Relaxed surfaces of TaTeI3 (C2/c)

Miller indices refer to the conventional cell with roughly a = 7.7 Å, b = 14.7 Å, c = 13.8 Å, beta = 96.0°. A slab's termination, or an adsorbate's site, needn't be the most stable one. Unless it was free, the lattice is the bulk crystal's, which may come from another functional.

A (010) slab (24 I, 8 Ta and 8 Te atoms), relaxed in r2SCAN:
40
Lattice="7.3641 0 0 1.642 13.6589 0 0 0 28.6731" pbc="T T F"
Te 1.587 2.744 7.452
Te 6.598 4.086 7.452
I 4.793 1.042 8.426
I 3.392 5.787 8.426
I 7.207 7.331 9.041
I 2.62 13.157 9.041
Ta 7.143 2.105 9.47
Ta 1.042 4.724 9.47
I 2.963 9.535 9.859
I 6.864 10.953 9.859
I 2.141 2.705 11.067
I 6.044 4.124 11.067
Ta 7.962 8.939 11.452
Ta 1.865 11.549 11.452
I 6.388 0.5 11.876
I 1.797 6.329 11.876
I 5.622 7.87 12.511
I 4.205 12.619 12.511
Te 2.407 9.572 13.473
Te 7.42 10.916 13.473
Te 5.268 2.743 15.2
Te 2.917 4.087 15.2
I 1.119 1.04 16.162
I 7.067 5.789 16.162
I 3.527 7.33 16.797
I 6.3 13.158 16.797
Ta 3.459 2.109 17.221
Ta 4.726 4.72 17.221
I 6.644 9.535 17.606
I 3.183 10.954 17.606
I 5.824 2.706 18.814
I 2.361 4.124 18.814
Ta 4.282 8.935 19.203
Ta 5.545 11.554 19.203
I 2.704 0.502 19.632
I 5.481 6.328 19.632
I 1.932 7.871 20.247
I 7.896 12.617 20.247
Te 6.09 9.573 21.221
Te 3.737 10.915 21.221
